Relaxed structures from a DFT study of F on O's site next to interstitial H in HfZrO4 (Pc)

They can include metastable forms and reference structures, such as a clean host or a free molecule. Learned potentials proposed many of the starting structures, and made any amorphous part.

A periodic cell (FHHf24O95Zr24, charge -2), relaxed in DD-r2SCAN (20.5% exact exchange):
145
Lattice="-5.2573 -10.0683 5.0593 -5.2122 5.0342 -10.1186 5.2723 -5.0342 -10.1186" pbc="T T T"
Zr -0.022 -1.155 -17.665
O -1.344 -4.85 -16.47
O -1.331 0.184 -16.438
O -0.699 -2.202 -15.939
Hf -2.401 -6.195 -15.201
Hf 0.189 -3.889 -15.213
O -3.082 -3.179 -15.196
Hf -2.437 -1.221 -15.159
O -3.845 -5.341 -13.878
O -1.167 -4.87 -13.938
O -3.82 -0.225 -13.892
O -1.18 0.172 -13.934
O -1.898 -7.201 -13.385
O 0.704 -2.871 -13.396
O -4.551 -7.967 -13.302
O -4.627 -2.971 -13.157
O -1.896 -2.088 -13.221
Zr -0.13 -6.22 -12.658
Zr -2.778 -3.852 -12.726
Zr 2.479 -3.835 -12.652
Zr -2.721 -8.859 -12.63
Zr -5.362 -6.205 -12.636
Zr -0.116 -1.183 -12.623
Zr -2.752 1.15 -12.647
O -3.979 -10.252 -11.36
O -1.373 -9.908 -11.398
O -3.966 -5.241 -11.359
O 1.228 -5.224 -11.363
O 3.82 -4.86 -11.369
O -1.37 -4.839 -11.415
O -3.997 -0.197 -11.366
O -1.36 0.205 -11.371
O -0.724 -7.249 -10.907
O 1.921 -2.841 -10.864
O -3.292 -7.897 -10.778
O -5.93 -7.213 -10.801
O -3.276 -2.874 -10.794
O -5.945 -2.18 -10.789
O -0.647 -2.154 -10.766
O -3.295 2.178 -10.833
Hf 0.245 -8.894 -10.167
Hf 2.735 -6.212 -10.169
Hf -2.413 -11.239 -10.118
Hf -5.043 -8.888 -10.104
Hf -2.368 -6.174 -10.103
Hf -5.017 -3.855 -10.129
Hf 0.185 -3.872 -10.069
Hf -2.411 -1.184 -10.118
Hf -5.055 1.161 -10.126
O -3.803 -10.263 -8.857
O -1.174 -9.849 -8.881
O 4.089 -4.991 -8.852
O -6.419 -4.842 -8.855
O -1.207 -4.824 -8.887
O -3.756 -0.17 -8.857
O -6.321 0.074 -8.938
O -1.168 0.2 -8.858
O -3.801 -5.261 -8.849
O 1.523 -5.151 -8.84
O 0.971 -7.676 -8.728
F 3.497 -7.407 -8.52
O -1.914 -12.217 -8.315
O -4.521 -7.918 -8.282
O -7.148 -7.207 -8.291
O -4.523 -2.888 -8.314
O 0.721 -2.846 -8.295
O -7.183 -2.169 -8.273
O -1.909 -2.144 -8.284
O -4.523 2.176 -8.317
O -1.796 -7.224 -8.229
Zr -0.136 -11.22 -7.591
Zr -2.743 -8.895 -7.592
Zr -5.379 -6.208 -7.591
Zr -2.72 -3.89 -7.603
Zr -8.016 -3.847 -7.56
Zr -5.383 -1.174 -7.61
Zr -0.133 -1.165 -7.591
Zr -2.748 1.175 -7.596
Zr 2.488 -3.849 -7.538
Zr 0.03 -6.455 -7.373
Zr 2.195 -8.735 -7.29
H 2.144 -6.872 -6.866
O 1.256 -10.364 -6.264
O -3.999 -10.242 -6.308
O -1.4 -9.911 -6.322
O -9.281 -5.229 -6.291
O -4.011 -5.217 -6.329
O -6.64 -4.866 -6.325
O -1.395 -4.857 -6.306
O -4.001 -0.189 -6.325
O -1.385 0.206 -6.313
O 1.201 -5.103 -6.242
O -0.708 -12.277 -5.765
O -3.28 -7.89 -5.755
O -3.315 -2.856 -5.774
O -5.961 -2.194 -5.791
O -0.702 -2.156 -5.777
O -3.346 2.201 -5.789
O -5.919 -7.202 -5.748
O -8.564 -2.899 -5.715
O 1.914 -2.811 -5.744
O -0.633 -7.105 -5.465
Hf -2.44 -11.246 -5.053
Hf -5.044 -8.895 -5.055
Hf -7.678 -6.211 -5.058
Hf -5.064 -3.857 -5.086
Hf -2.441 -1.167 -5.072
Hf 0.167 -13.943 -5.021
Hf 0.195 -8.906 -5.029
Hf -2.448 -6.181 -5.043
Hf 0.144 -3.836 -5.037
O -3.821 -10.257 -3.79
O -1.246 -9.898 -3.791
O -9.023 -5.224 -3.773
O -3.848 -5.229 -3.812
O -6.433 -4.844 -3.81
O -1.223 -4.824 -3.792
O -3.822 -0.18 -3.804
O -1.205 0.2 -3.791
O -1.905 -12.274 -3.27
O -7.161 -7.195 -3.251
O -4.553 -2.864 -3.312
O -1.909 -2.164 -3.299
O -4.556 -7.917 -3.233
O -1.998 -7.149 -3.17
O 0.698 -2.874 -3.226
Zr -2.769 -3.864 -2.583
Zr -2.77 -8.881 -2.505
Zr -5.396 -6.212 -2.538
Zr -0.187 -6.23 -2.51
Zr -0.172 -1.183 -2.514
O -1.392 -9.891 -1.253
O -4.008 -5.233 -1.264
O -1.413 -4.842 -1.275
O -4.02 -10.242 -1.245
O -3.34 -2.819 -0.911
O -3.334 -7.891 -0.664
O -5.96 -7.216 -0.704
O -0.741 -2.19 -0.741
Hf -2.447 -11.223 0.025
Hf -5.066 -8.889 0.016
Hf -2.449 -6.171 0.048
O -3.837 -10.255 1.283
O -3.874 -5.176 1.301
O -4.578 -7.905 1.835

A periodic cell (FHHf24O95Zr24, charge +2), relaxed in r2SCAN:
145
Lattice="-5.2808 -10.1022 5.078 -5.2348 5.0511 -10.1561 5.2962 -5.0511 -10.1561" pbc="T T T"
Zr -0.095 -1.184 -17.775
O -1.379 -4.881 -16.493
O -1.336 0.163 -16.487
O -0.601 -2.21 -15.914
Hf 0.114 -3.986 -15.304
Hf -2.435 -6.253 -15.225
Hf -2.406 -1.184 -15.229
O -3.795 -5.243 -13.967
O -1.156 -4.859 -13.963
O -3.799 -0.195 -13.981
O -1.193 0.228 -13.962
O -4.53 -7.941 -13.408
O -1.902 -7.211 -13.404
O -4.525 -2.88 -13.42
F 0.688 -2.867 -13.396
O -1.858 -2.168 -13.416
Zr -2.749 -8.915 -12.701
Zr -5.388 -6.233 -12.693
Zr -0.111 -6.241 -12.673
Zr -2.76 -3.867 -12.692
Zr -2.779 1.202 -12.696
Zr 2.601 -3.901 -12.626
Zr -0.181 -1.053 -12.644
O -3.963 -10.332 -11.395
O -1.335 -9.86 -11.412
O -4.006 -5.249 -11.418
O 1.273 -5.228 -11.423
O -1.371 -4.852 -11.417
O 3.907 -4.879 -11.396
O -4.01 -0.188 -11.428
O -1.379 0.196 -11.417
O -3.312 -7.932 -10.851
O -5.957 -7.25 -10.863
O -0.674 -7.218 -10.854
O -3.329 -2.872 -10.875
O 1.924 -2.843 -10.901
O -5.958 -2.193 -10.865
O -0.691 -2.19 -10.89
O -3.321 2.176 -10.836
Hf -5.057 -8.92 -10.158
Hf 0.228 -8.911 -10.158
Hf -2.429 -6.221 -10.157
Hf -5.072 -3.89 -10.162
Hf 0.202 -3.877 -10.153
Hf -2.435 -1.208 -10.172
Hf -5.077 1.162 -10.162
Hf -2.383 -11.126 -10.117
Hf 2.842 -6.242 -10.131
O -3.846 -10.304 -8.853
O -1.197 -9.892 -8.881
O -3.82 -5.248 -8.895
O 1.452 -5.232 -8.894
O -6.452 -4.859 -8.89
O -1.186 -4.857 -8.893
O 4.085 -4.864 -8.884
O -3.831 -0.225 -8.928
O -6.456 0.186 -8.884
O -1.191 0.181 -8.898
O -1.971 -12.274 -8.343
O -4.564 -7.941 -8.33
O 0.72 -7.93 -8.337
O -7.2 -7.201 -8.321
O -1.925 -7.208 -8.33
O 3.357 -7.223 -8.321
O -4.554 -2.899 -8.346
O 0.716 -2.876 -8.343
O -7.196 -2.17 -8.333
O -1.922 -2.164 -8.342
O -4.54 2.136 -8.288
Zr -2.755 1.121 -7.738
Zr -0.144 -11.295 -7.601
Zr -2.776 -8.885 -7.579
Zr 2.477 -8.927 -7.623
Zr -5.402 -6.227 -7.613
Zr -0.135 -6.226 -7.616
Zr -8.03 -3.88 -7.613
Zr -2.769 -3.877 -7.623
Zr 2.508 -3.874 -7.608
Zr -5.413 -1.22 -7.634
Zr -0.128 -1.194 -7.605
O -4.036 -0.17 -6.374
O -4.04 -10.265 -6.307
O 1.229 -10.299 -6.336
O -1.402 -9.922 -6.33
O -9.283 -5.247 -6.329
O -4.016 -5.236 -6.337
O 1.255 -5.246 -6.341
O -6.651 -4.856 -6.331
O -1.378 -4.849 -6.337
O -1.438 0.237 -6.316
O -0.721 -12.318 -5.801
O -3.337 -7.898 -5.769
O 1.953 -7.923 -5.781
O -5.97 -7.234 -5.777
O -0.701 -7.241 -5.792
O -8.603 -2.873 -5.773
O -3.342 -2.854 -5.795
O 1.927 -2.864 -5.789
O -5.967 -2.182 -5.781
O -0.706 -2.17 -5.777
O -3.28 2.148 -5.657
H -2.553 1.588 -5.339
Hf 0.197 -13.985 -5.064
Hf -2.451 -11.272 -5.067
Hf 0.188 -8.925 -5.076
Hf -7.706 -6.226 -5.075
Hf -2.435 -6.208 -5.073
Hf -5.078 -3.881 -5.079
Hf 0.194 -3.885 -5.089
Hf -2.448 -1.199 -5.062
Hf -5.067 -8.896 -5.047
O -3.828 -10.286 -3.797
O -1.192 -9.913 -3.81
O -9.1 -5.253 -3.801
O -3.835 -5.235 -3.81
O -6.466 -4.866 -3.804
O -1.199 -4.851 -3.811
O -3.821 -0.083 -3.831
O -1.184 0.202 -3.802
O -1.932 -12.276 -3.267
O -1.936 -7.214 -3.261
O -4.554 -2.861 -3.272
O 0.688 -2.889 -3.26
O -4.573 -7.935 -3.236
O -7.203 -7.229 -3.245
O -1.947 -2.143 -3.246
Zr -2.775 -8.917 -2.53
Zr -5.415 -6.23 -2.525
Zr -0.151 -6.236 -2.539
Zr -2.777 -3.874 -2.541
Zr -0.134 -1.189 -2.536
O -4.049 -10.287 -1.251
O -1.409 -9.922 -1.257
O -4.027 -5.237 -1.26
O -1.402 -4.857 -1.256
O -3.358 -7.905 -0.704
O -6.018 -7.219 -0.67
O -3.348 -2.86 -0.707
O -0.712 -2.19 -0.696
Hf -2.463 -11.28 0.004
Hf -5.067 -8.915 0.008
Hf -2.459 -6.221 0
O -3.847 -10.291 1.268
O -3.862 -5.245 1.264
O -4.591 -7.938 1.834

A periodic cell (FHHf24O95Zr24), relaxed in r2SCAN:
145
Lattice="-5.2808 -10.1022 5.078 -5.2348 5.0511 -10.1561 5.2962 -5.0511 -10.1561" pbc="T T T"
Zr -0.098 -1.186 -17.767
O -1.362 -4.881 -16.529
O -1.361 0.194 -16.48
O -0.71 -2.22 -16.005
Hf 0.188 -3.936 -15.381
Hf -2.417 -6.235 -15.238
Hf -2.404 -1.178 -15.241
O -3.792 -5.245 -13.969
O -1.155 -4.813 -14.003
O -3.793 -0.197 -13.971
O -1.171 0.195 -13.951
F 0.805 -2.529 -13.898
O -4.53 -7.939 -13.404
O -1.896 -7.198 -13.42
O -4.517 -2.88 -13.414
O -1.839 -2.178 -13.392
Zr -2.739 -8.91 -12.68
Zr -5.374 -6.239 -12.68
Zr -0.113 -6.186 -12.696
Zr -2.754 -3.876 -12.7
Zr -2.773 1.203 -12.701
Zr 2.483 -3.893 -12.571
Zr -0.178 -1.108 -12.614
H 0.48 -3.607 -12.181
O -4.021 -10.297 -11.391
O -1.405 -9.942 -11.395
O 1.358 -5.453 -11.358
O -4.005 -5.234 -11.415
O -1.391 -4.9 -11.424
O 3.911 -4.86 -11.408
O -4.004 -0.189 -11.422
O -1.369 0.21 -11.421
O -3.329 -7.909 -10.866
O -0.693 -7.268 -10.879
O -3.308 -2.865 -10.864
O -5.952 -2.194 -10.862
O -3.316 2.189 -10.867
O -5.944 -7.227 -10.838
O -0.681 -2.116 -10.786
O 2.054 -2.918 -10.717
Hf -2.424 -6.231 -10.151
Hf -5.062 -3.884 -10.16
Hf 0.242 -3.887 -10.247
Hf -5.066 1.166 -10.167
Hf -2.474 -11.308 -10.133
Hf -5.057 -8.92 -10.142
Hf 0.188 -8.944 -10.147
Hf 2.855 -6.272 -10.136
Hf -2.44 -1.177 -10.139
O -3.811 -10.232 -8.864
O -1.19 -9.942 -8.877
O -3.815 -5.246 -8.89
O 1.447 -5.244 -8.884
O -6.451 -4.856 -8.888
O 4.091 -4.87 -8.884
O -1.179 -4.849 -8.919
O -3.832 -0.196 -8.902
O -6.461 0.183 -8.909
O -1.178 0.191 -8.894
O -4.561 2.161 -8.363
O -1.99 -12.292 -8.279
O -4.555 -7.921 -8.316
O 0.698 -7.946 -8.327
O -7.193 -7.207 -8.328
O -1.913 -7.215 -8.339
O 3.341 -7.226 -8.318
O -4.554 -2.9 -8.344
O 0.707 -2.882 -8.33
O -7.199 -2.175 -8.343
O -1.947 -2.146 -8.308
Zr -5.414 -1.213 -7.652
Zr -0.147 -11.3 -7.602
Zr -2.755 -8.909 -7.601
Zr 2.475 -8.924 -7.632
Zr -5.398 -6.222 -7.611
Zr -0.128 -6.21 -7.636
Zr -8.038 -3.879 -7.615
Zr -2.756 -3.872 -7.62
Zr 2.485 -3.869 -7.628
Zr -0.133 -1.196 -7.615
Zr -2.758 1.179 -7.647
O -4.023 -0.23 -6.369
O -4.011 -10.309 -6.307
O 1.241 -10.294 -6.338
O -1.384 -9.907 -6.322
O -9.286 -5.245 -6.329
O -4.015 -5.236 -6.332
O 1.251 -5.248 -6.336
O -6.653 -4.854 -6.329
O -1.379 -4.859 -6.348
O -1.401 0.189 -6.334
O -3.348 2.181 -5.891
O -0.677 -12.277 -5.755
O -3.33 -7.912 -5.767
O 1.933 -7.921 -5.777
O -5.96 -7.233 -5.776
O -0.701 -7.233 -5.784
O -8.595 -2.866 -5.782
O -3.327 -2.863 -5.775
O 1.928 -2.865 -5.779
O -5.965 -2.185 -5.793
O -0.711 -2.183 -5.768
Hf 0.197 -13.982 -5.065
Hf -5.063 -8.909 -5.053
Hf 0.192 -8.921 -5.082
Hf -7.704 -6.221 -5.077
Hf -2.436 -6.215 -5.074
Hf -5.065 -3.866 -5.07
Hf 0.191 -3.878 -5.086
Hf -2.446 -1.162 -5.065
Hf -2.417 -11.259 -5.034
O -3.818 -10.278 -3.792
O -1.182 -9.907 -3.799
O -9.079 -5.235 -3.8
O -3.829 -5.23 -3.803
O -1.196 -4.856 -3.819
O -6.454 -4.848 -3.797
O -3.863 -0.057 -3.823
O -1.202 0.176 -3.808
O -7.194 -7.221 -3.278
O -1.932 -7.216 -3.256
O 0.685 -2.89 -3.261
O -4.557 -2.842 -3.261
O -1.925 -12.251 -3.211
O -4.571 -7.93 -3.242
O -1.958 -2.148 -3.242
Zr -2.781 -8.913 -2.516
Zr -5.431 -6.232 -2.523
Zr -0.15 -6.231 -2.542
Zr -2.788 -3.862 -2.522
Zr -0.152 -1.175 -2.543
O -4.044 -10.296 -1.25
O -1.404 -9.91 -1.251
O -4.057 -5.257 -1.258
O -1.404 -4.88 -1.275
O -3.361 -7.918 -0.695
O -6.008 -7.248 -0.677
O -0.715 -2.202 -0.725
O -3.315 -2.955 -0.641
Hf -2.461 -11.277 -0.002
Hf -5.111 -8.939 0.007
Hf -2.471 -6.223 -0.008
O -3.848 -10.299 1.271
O -3.859 -5.265 1.271
O -4.607 -7.953 1.837

A periodic cell (FHHf24O95Zr24, charge -2), relaxed in r2SCAN:
145
Lattice="-5.2808 -10.1022 5.078 -5.2348 5.0511 -10.1561 5.2962 -5.0511 -10.1561" pbc="T T T"
Zr -0.021 -1.158 -17.734
O -1.351 -4.866 -16.531
O -1.34 0.184 -16.499
O -0.706 -2.213 -16
Hf -2.407 -6.216 -15.26
Hf 0.191 -3.902 -15.274
O -3.098 -3.187 -15.249
Hf -2.448 -1.223 -15.218
O -1.168 -4.883 -13.991
O -1.181 0.174 -13.988
O -3.858 -5.363 -13.929
O -3.832 -0.23 -13.942
O -4.573 -7.996 -13.352
O -1.909 -7.222 -13.436
O 0.704 -2.883 -13.449
O -1.906 -2.094 -13.27
O -4.649 -2.982 -13.206
Zr -2.789 -3.865 -12.775
Zr -2.731 -8.889 -12.68
Zr -5.384 -6.226 -12.684
Zr -0.129 -6.24 -12.708
Zr 2.491 -3.846 -12.705
Zr -0.114 -1.187 -12.673
Zr -2.762 1.154 -12.696
O -1.378 -4.854 -11.455
O -4 -10.286 -11.399
O -1.383 -9.942 -11.438
O -3.984 -5.259 -11.397
O 1.234 -5.241 -11.405
O 3.839 -4.871 -11.413
O -4.017 -0.198 -11.404
O -1.367 0.205 -11.411
O -0.726 -7.274 -10.945
O 1.932 -2.849 -10.903
O -3.307 2.188 -10.87
O -3.306 -7.921 -10.815
O -5.955 -7.24 -10.838
O -3.292 -2.88 -10.832
O -5.972 -2.19 -10.826
O -0.65 -2.166 -10.804
Hf -2.423 -11.277 -10.159
Hf 0.247 -8.925 -10.208
Hf 2.759 -6.223 -10.219
Hf -5.037 -3.867 -10.169
Hf -2.419 -1.189 -10.158
Hf -5.076 1.166 -10.166
Hf -5.063 -8.918 -10.144
Hf -2.376 -6.194 -10.142
Hf 0.188 -3.888 -10.109
O -6.344 0.076 -8.971
O -3.815 -10.301 -8.89
O -1.175 -9.879 -8.915
O -3.814 -5.283 -8.882
O 1.534 -5.182 -8.873
O 4.113 -5.002 -8.889
O -6.442 -4.856 -8.887
O -1.208 -4.838 -8.919
O -3.767 -0.173 -8.89
O -1.167 0.203 -8.892
O 0.947 -7.727 -8.743
F 3.497 -7.424 -8.554
O -1.925 -12.254 -8.348
O -4.547 -7.949 -8.313
O -7.183 -7.229 -8.322
O -1.813 -7.241 -8.259
O -4.545 -2.9 -8.346
O 0.72 -2.862 -8.327
O -7.216 -2.174 -8.303
O -1.921 -2.149 -8.315
O -4.55 2.181 -8.349
Zr -0.135 -11.256 -7.625
Zr -2.753 -8.923 -7.623
Zr -5.401 -6.229 -7.622
Zr -8.048 -3.861 -7.591
Zr -2.73 -3.904 -7.635
Zr 2.5 -3.864 -7.571
Zr -5.403 -1.179 -7.641
Zr -0.131 -1.17 -7.623
Zr -2.758 1.18 -7.628
Zr 0.027 -6.473 -7.397
Zr 2.203 -8.767 -7.315
H 2.13 -6.901 -6.884
O 1.26 -10.399 -6.285
O -4.019 -10.277 -6.328
O -1.407 -9.943 -6.342
O -9.322 -5.246 -6.311
O -4.031 -5.235 -6.35
O 1.205 -5.118 -6.26
O -6.671 -4.881 -6.345
O -1.403 -4.871 -6.325
O -4.021 -0.19 -6.346
O -1.393 0.208 -6.335
O -0.709 -12.319 -5.783
O -3.295 -7.914 -5.773
O -5.944 -7.229 -5.767
O -3.329 -2.862 -5.793
O 1.923 -2.818 -5.764
O -5.986 -2.204 -5.808
O -0.704 -2.164 -5.796
O -3.362 2.211 -5.808
O -8.599 -2.906 -5.734
O -0.637 -7.135 -5.484
Hf -2.449 -11.285 -5.075
Hf -5.064 -8.924 -5.076
Hf -7.71 -6.232 -5.08
Hf -2.457 -6.202 -5.063
Hf -5.083 -3.87 -5.107
Hf 0.145 -3.845 -5.056
Hf -2.45 -1.169 -5.094
Hf 0.173 -13.986 -5.043
Hf 0.196 -8.938 -5.044
O -3.833 -10.295 -3.804
O -1.248 -9.93 -3.804
O -9.056 -5.244 -3.786
O -3.86 -5.247 -3.826
O -6.455 -4.857 -3.824
O -1.223 -4.837 -3.804
O -3.836 -0.183 -3.82
O -1.206 0.204 -3.807
O -1.917 -12.314 -3.283
O -7.196 -7.217 -3.264
O -4.576 -2.876 -3.321
O -1.922 -2.166 -3.31
O -4.579 -7.946 -3.246
O -2.008 -7.171 -3.183
O 0.699 -2.886 -3.238
Zr -5.418 -6.232 -2.55
Zr -2.78 -3.875 -2.593
Zr -2.781 -8.912 -2.516
Zr -0.187 -6.25 -2.52
Zr -0.168 -1.184 -2.529
O -1.4 -9.925 -1.254
O -4.026 -5.253 -1.267
O -1.422 -4.857 -1.276
O -4.041 -10.277 -1.247
O -3.351 -2.826 -0.902
O -3.348 -7.915 -0.662
O -5.987 -7.243 -0.705
O -0.74 -2.197 -0.744
Hf -2.456 -11.261 0.022
Hf -5.086 -8.918 0.013
Hf -2.459 -6.19 0.047
O -3.85 -10.293 1.287
O -3.885 -5.203 1.306
O -4.602 -7.936 1.843
